Relaxed point defects in SnPOF7 (Pbca)

Each is one defect in a periodic cell, named by the atoms that it adds and removes. Nearby atoms may have rearranged, and its site needn't be the most stable one. Unless it was free, the lattice is the bulk crystal's, which may come from another functional.

Bi in place of one Sn atom (BiF56O8P8Sn7, charge +1), loosely relaxed in HSE06:
80
Lattice="-10.0151 0 0 0 0 -10.4497 0 -11.0096 0" pbc="T T T"
F -7.146 -6.911 -10.177
F -7.917 -1.389 -10.213
F -1.917 -6.817 -10.14
F -3.131 -1.352 -10.102
Bi -8.523 -10.548 -9.961
Sn -6.53 -5.109 -9.931
O -9.427 -8.632 -9.833
O -5.591 -3.226 -9.723
F -4.619 -5.793 -9.31
F -0.398 -0.256 -9.336
F -9.587 -6.237 -9.198
F -5.435 -0.842 -9.076
P -9.517 -7.645 -8.723
P -5.487 -2.275 -8.621
F -8.063 -10.454 -8.051
F -6.98 -5.01 -8.076
F -0.699 -7.894 -7.865
F -3.344 -7.75 -7.928
F -1.665 -2.215 -7.887
F -5.684 -7.975 -7.81
F -8.357 -7.728 -7.782
F -9.347 -2.459 -7.806
F -4.285 -2.485 -7.751
F -6.647 -2.302 -7.667
F -2.988 -10.482 -7.591
F -1.948 -4.94 -7.593
P -4.476 -7.742 -6.94
P -0.524 -2.234 -6.909
F -4.581 -6.321 -6.484
F -0.394 -0.81 -6.459
F -9.648 -5.761 -6.366
F -5.338 -0.269 -6.347
O -4.356 -8.725 -5.866
O -0.63 -3.214 -5.834
Sn -3.425 -10.607 -5.727
Sn -1.558 -5.11 -5.724
F -6.959 -6.765 -5.56
F -8.023 -1.237 -5.564
F -2.109 -6.931 -5.546
F -2.858 -1.406 -5.486
F -1.94 -9.743 -4.908
F -7.114 -9.612 -4.932
F -3.047 -4.262 -4.901
F -7.888 -4.088 -4.891
Sn -8.432 -5.91 -4.712
Sn -6.549 -0.414 -4.682
O -9.357 -7.812 -4.621
O -5.632 -2.295 -4.544
F -4.646 -10.748 -4.066
F -0.34 -5.27 -4.078
F -9.595 -10.215 -3.995
F -5.418 -4.707 -3.953
P -9.487 -8.789 -3.547
P -5.512 -3.29 -3.481
F -3.314 -8.758 -2.758
F -8.031 -6.094 -2.849
F -7.015 -0.53 -2.822
F -0.672 -8.557 -2.669
F -1.644 -3.319 -2.695
F -8.354 -8.8 -2.551
F -5.662 -8.476 -2.65
F -4.302 -3.072 -2.615
F -9.313 -3.032 -2.596
F -6.646 -3.281 -2.495
F -2.966 -6.046 -2.357
F -2.04 -0.601 -2.421
P -4.457 -8.735 -1.791
P -0.497 -3.287 -1.732
F -4.608 -10.16 -1.332
F -9.697 -10.738 -1.192
F -0.346 -4.685 -1.229
F -5.315 -5.236 -1.121
O -4.327 -7.794 -0.683
O -0.636 -2.276 -0.671
Sn -1.711 -0.507 -0.555
Sn -3.392 -5.914 -0.499
F -6.946 -9.695 -0.29
F -2.113 -9.675 -0.304
F -7.994 -4.178 -0.271
F -2.804 -4.111 -0.263

Bi in place of one Sn atom (BiF56O8P8Sn7, atomic moments summing to 0.9 μB), loosely relaxed in HSE06:
80
Lattice="-10.0151 0 0 0 0 -10.4497 0 -11.0096 0" pbc="T T T"
F -7.131 -6.887 -10.167
F -7.73 -1.515 -10.223
F -1.924 -6.802 -10.136
F -3.078 -1.319 -10.101
Bi -8.349 -10.583 -10.03
O -9.461 -8.554 -9.886
Sn -6.528 -5.092 -9.929
O -5.558 -3.226 -9.754
F -4.625 -5.802 -9.314
F -0.434 -0.261 -9.344
F -9.591 -6.165 -9.154
F -5.376 -0.823 -9.114
P -9.539 -7.616 -8.771
P -5.47 -2.252 -8.67
F -6.948 -4.957 -8.067
F -7.997 -10.483 -8.028
F -0.715 -7.838 -7.877
F -3.355 -7.75 -7.923
F -1.663 -2.221 -7.91
F -5.7 -7.966 -7.809
F -8.386 -7.708 -7.805
F -4.287 -2.476 -7.773
F -9.334 -2.445 -7.838
F -6.637 -2.266 -7.722
F -3.028 -10.46 -7.586
F -1.975 -4.936 -7.586
P -4.492 -7.738 -6.943
P -0.512 -2.219 -6.949
F -4.588 -6.314 -6.488
F -0.394 -0.799 -6.489
F -9.645 -5.75 -6.353
F -5.355 -0.269 -6.346
O -4.375 -8.714 -5.861
O -0.612 -3.2 -5.87
Sn -3.439 -10.599 -5.723
Sn -1.547 -5.087 -5.726
F -2.111 -6.902 -5.514
F -6.956 -6.774 -5.55
F -2.866 -1.399 -5.498
F -8.043 -1.277 -5.525
F -1.954 -9.733 -4.906
F -7.133 -9.615 -4.916
F -3.035 -4.231 -4.904
F -7.868 -4.105 -4.898
Sn -8.431 -5.922 -4.704
Sn -6.565 -0.418 -4.69
O -9.36 -7.81 -4.579
O -5.629 -2.295 -4.546
F -4.659 -10.747 -4.073
F -0.33 -5.254 -4.076
F -9.616 -10.209 -3.986
F -5.402 -4.7 -3.945
P -9.502 -8.794 -3.509
P -5.507 -3.282 -3.476
F -3.326 -8.756 -2.754
F -8.009 -6.093 -2.845
F -7.003 -0.537 -2.823
F -1.648 -3.336 -2.693
F -5.667 -8.537 -2.626
F -0.691 -8.55 -2.646
F -4.302 -3.058 -2.607
F -9.327 -3.046 -2.593
F -8.369 -8.818 -2.517
F -6.647 -3.279 -2.499
F -2.985 -6.068 -2.376
F -2.165 -0.662 -2.356
P -4.456 -8.786 -1.767
P -0.509 -3.301 -1.717
F -9.807 -10.806 -1.286
F -4.562 -10.22 -1.35
F -0.356 -4.718 -1.251
F -5.319 -5.246 -1.133
O -4.341 -7.823 -0.673
O -0.647 -2.322 -0.644
Sn -3.408 -5.943 -0.514
Sn -1.632 -0.44 -0.527
F -2.202 -9.627 -0.348
F -7.997 -4.203 -0.301
F -2.834 -4.136 -0.28
F -6.689 -9.569 -0.202

Bi in place of one Sn atom (BiF56O8P8Sn7, charge -1), loosely relaxed in HSE06:
80
Lattice="-10.0151 0 0 0 0 -10.4497 0 -11.0096 0" pbc="T T T"
Bi -8.116 -10.614 -10.248
F -7.11 -6.821 -10.154
F -1.9 -6.834 -10.167
O -9.242 -8.596 -9.986
F -2.899 -1.298 -10.036
Sn -6.477 -5.023 -9.902
O -5.529 -3.218 -9.724
F -7.258 -1.639 -9.731
F -0.089 -0.349 -9.5
F -4.601 -5.749 -9.303
F -9.591 -6.243 -9.203
F -5.324 -0.668 -9.146
P -9.447 -7.697 -8.861
P -5.719 -2.095 -8.765
F -7.811 -10.334 -8.247
F -7.01 -4.945 -8.057
F -0.648 -8.024 -8.031
F -5.684 -7.945 -7.859
F -3.337 -7.71 -7.896
F -9.374 -2.476 -7.851
F -1.705 -2.172 -7.899
F -8.356 -7.714 -7.821
F -4.482 -2.296 -7.846
F -1.956 -4.89 -7.628
F -6.707 -2.182 -7.605
F -3.069 -10.404 -7.547
P -4.507 -7.702 -6.957
P -0.54 -2.205 -6.961
F -4.633 -6.278 -6.51
F -0.373 -0.785 -6.512
F -9.678 -5.755 -6.39
F -5.446 -0.187 -6.272
O -4.43 -8.666 -5.862
O -0.647 -3.169 -5.867
Sn -1.575 -5.067 -5.765
Sn -3.512 -10.558 -5.695
F -2.146 -6.884 -5.577
F -7.005 -6.833 -5.579
F -2.901 -1.349 -5.473
F -8.106 -1.261 -5.332
F -2.034 -9.677 -4.89
F -3.061 -4.211 -4.939
F -7.881 -4.133 -4.947
F -7.224 -9.603 -4.806
Sn -8.466 -5.945 -4.744
O -9.47 -7.796 -4.598
Sn -6.593 -0.385 -4.579
O -5.652 -2.26 -4.489
F -9.722 -10.196 -4.053
F -0.359 -5.249 -4.123
F -4.696 -10.735 -4.023
F -5.41 -4.68 -3.959
P -9.665 -8.79 -3.545
P -5.511 -3.277 -3.45
F -8.044 -6.097 -2.886
F -0.888 -8.571 -2.731
F -1.661 -3.428 -2.684
F -6.98 -0.518 -2.685
F -9.344 -3.15 -2.632
F -4.303 -3.064 -2.588
F -8.57 -8.796 -2.509
F -3.687 -8.73 -2.498
F -5.904 -8.645 -2.483
F -6.654 -3.296 -2.476
F -2.958 -6.062 -2.425
F -2.194 -0.782 -2.35
P -0.508 -3.408 -1.723
F -9.799 -10.947 -1.493
P -4.823 -8.914 -1.419
F -0.338 -4.829 -1.28
F -4.415 -10.393 -1.241
F -5.32 -5.241 -1.148
O -0.601 -2.426 -0.652
Sn -3.421 -6.044 -0.562
Sn -1.512 -0.467 -0.583
O -4.417 -7.806 -0.49
F -6.102 -9.318 -0.361
F -7.98 -4.186 -0.303
F -2.813 -4.231 -0.337
F -1.953 -9.65 -0.235
